Relaxed surfaces of TiLiLa3O7 (P21)

Miller indices refer to the conventional cell with roughly a = 5.5 Å, b = 5.5 Å, c = 10.6 Å, beta = 105.0°. A slab's termination, or an adsorbate's site, needn't be the most stable one. Unless it was free, the lattice is the bulk crystal's, which may come from another functional.

A (011) slab (18 La, 6 Li, 42 O and 6 Ti atoms), relaxed in r2SCAN with the first 26 atoms held:
72
Lattice="5.6007 0 0 2.7673 11.5604 0 0 0 29.517" pbc="T T F"
Li 4.261 2.192 12.055
Li 6.94 6.881 12.641
La 1.52 0.645 12.903
O 3.813 0.074 13.058
O 2.709 3.013 13.153
O 5.607 2.555 13.488
La 4.124 5.151 13.51
O 6.547 5.136 13.595
O 5.594 7.877 13.734
O 2.892 7.345 13.932
O 3.858 10.094 14.013
La 7.06 9.75 14.283
Ti 1.315 3.527 14.434
Ti 4.286 8.129 15.067
La 4.141 1.979 15.353
O 1.743 1.564 15.491
O 2.778 4.308 15.5
O 5.7 3.84 15.853
O 4.655 6.542 15.946
La 7.078 6.463 15.912
O 5.501 9.14 16.111
O 7.388 11.479 16.249
O 2.822 8.588 16.306
La 4.08 11.034 16.64
Li 4.261 4.784 16.876
Li 6.94 9.473 17.462
Li 1.348 4.315 8.145
La 4.379 9.692 8.352
O 2.827 0.412 8.538
O 2.894 11.458 8.614
O 0.913 2.645 8.726
O 6.519 9.175 8.689
O 5.671 5.406 8.839
La 4.131 2.527 9.037
O 2.914 4.652 9.064
O 3.859 7.597 9.442
Ti 1.321 1.013 9.477
La 7.064 7.223 9.649
Ti 4.291 5.616 10.046
La 6.942 10.9 10.503
O 4.469 10.466 10.688
O 2.687 1.762 10.765
O 5.625 1.283 10.921
O 4.647 3.937 10.989
La 1.442 3.931 11.158
O 5.499 6.437 11.328
O 2.82 5.953 11.474
O 7.359 8.853 11.567
La 4.092 8.402 11.854
La 1.524 3.28 17.68
O 3.866 2.757 17.879
O 2.745 5.66 18.019
O 5.654 5.239 18.249
La 4.151 7.714 18.276
O 6.549 7.733 18.565
O 5.636 10.417 18.647
O 2.959 9.897 18.724
O 1.123 1.204 18.827
La 4.265 0.778 19.081
Ti 6.905 6.057 19.463
La 4.13 4.486 19.908
O 1.756 4.042 20.085
Ti 4.3 10.649 20.054
O 2.749 6.981 20.413
La 7.096 9.11 20.479
O 4.668 2.503 20.824
O 5.595 6.234 20.75
O 4.716 9.038 20.823
O 2.685 0.244 20.932
O 2.763 11.236 20.967
La 1.221 1.995 21.181
Li 4.295 7.354 21.352

A (001) slab (12 La, 4 Li, 28 O and 4 Ti atoms), relaxed in r2SCAN:
48
Lattice="5.4736 0 0 0 5.6007 0 0 0 34.3569" pbc="T T F"
O 5.25 0.935 7.801
O 2.604 4.531 8.119
La 3.046 1.274 8.362
La 0.173 4.393 8.358
O 4.355 3.072 9.778
O 1.718 2.501 9.877
Ti 2.764 4.067 10.144
Li 0.044 1.447 10.18
O 3.827 0.15 10.317
O 1.143 5.221 10.378
O 2.867 3.751 11.996
La 2.606 1.32 12.081
O 5.456 1.774 12.142
La 5.354 4.206 12.132
O 1.279 5.584 13.792
O 4.071 0.049 13.876
Ti 5.429 1.43 13.977
Li 2.719 4.113 14.011
O 1.367 2.674 14.303
O 4.149 2.751 14.382
La 2.71 1.245 15.772
La 0.059 4.221 15.762
O 0.023 1.042 16.192
O 2.565 4.543 16.358
O 5.301 3.758 17.999
O 2.76 1.659 18.165
La 5.447 1.456 18.585
La 2.796 4.08 18.595
O 1.412 5.551 19.975
O 4.104 0.027 20.054
Li 5.456 4.188 20.346
Ti 2.692 1.271 20.38
O 1.334 2.652 20.481
O 4.016 2.718 20.565
O 2.72 0.927 22.215
La 2.617 4.096 22.224
La 5.343 1.381 22.276
O 0.13 4.551 22.361
O 1.091 2.551 24.04
O 3.88 3.081 23.979
Li 2.781 1.254 24.177
Ti 0.027 4.235 24.213
O 4.455 0.2 24.48
O 1.618 5.229 24.579
La 0.309 1.427 25.995
La 2.91 3.909 25.999
O 5.341 3.771 26.238
O 2.514 1.766 26.556

A (10-2) slab (18 La, 6 Li, 42 O and 6 Ti atoms), relaxed in r2SCAN with the first 26 atoms held:
72
Lattice="5.4736 0 0 0 13.2219 0 0 0 28.7868" pbc="T T F"
Li 2.74 7.775 12.133
Li 0.003 2.944 12.34
O 4.174 8.91 12.94
O 1.392 8.959 13.02
O 5.469 11.419 13.116
La 5.422 6.21 13.25
La 2.754 10.958 13.21
O 4.039 4.069 13.334
O 1.359 4.09 13.406
La 2.807 1.673 13.549
O 2.753 6.494 13.704
O 5.358 1.427 14.179
Ti 5.467 9.43 14.209
Ti 2.73 4.861 14.578
O 2.621 12.864 14.608
O 0.017 7.797 15.082
La 0.07 12.618 15.238
O 4.096 10.201 15.38
La 2.686 8.081 15.537
O 1.302 10.222 15.452
La 0.017 3.333 15.577
O 2.732 2.872 15.671
O 4.128 5.332 15.767
O 1.437 5.381 15.847
Li 2.74 11.347 16.446
Li 0.003 6.516 16.654
Li 2.708 4.306 8.136
O 1.547 5.552 8.669
O 4.302 4.854 8.761
O 5.186 7.676 8.944
La 2.82 7.403 9.11
O 4.098 0.553 9.212
O 2.348 2.859 9.186
O 1.392 0.203 9.316
La 5.351 2.699 9.308
La 2.931 11.575 9.274
Ti 0.049 5.92 9.717
O 5.081 11.094 9.948
Ti 2.625 1.302 10.136
O 2.447 9.448 10.099
O 0.28 4.338 10.876
La 0.081 9.073 10.892
O 4.027 6.545 11.05
O 1.299 6.796 11.07
O 4.031 2.073 11.331
La 2.673 4.493 11.256
La 5.423 13.019 11.291
O 2.859 12.533 11.441
O 1.37 1.783 11.525
O 0.122 1.758 17.346
O 4.107 12.508 17.262
La 2.686 1.272 17.496
La 5.409 9.798 17.531
O 1.295 12.218 17.456
O 4.036 7.495 17.717
O 1.29 7.746 17.736
La 2.818 5.218 17.894
O 3.017 9.953 17.91
O 5.183 4.842 18.688
Ti 5.362 12.989 18.651
O 2.344 3.196 18.839
Ti 2.786 8.371 19.07
O 4.129 0.866 19.47
La 0.194 2.716 19.512
La 2.614 11.592 19.479
O 1.361 0.516 19.575
O 5.085 11.432 19.601
La 0.083 6.888 19.676
O 2.45 6.615 19.842
O 1.565 9.437 20.026
O 4.284 8.739 20.118
Li 5.444 9.985 20.65
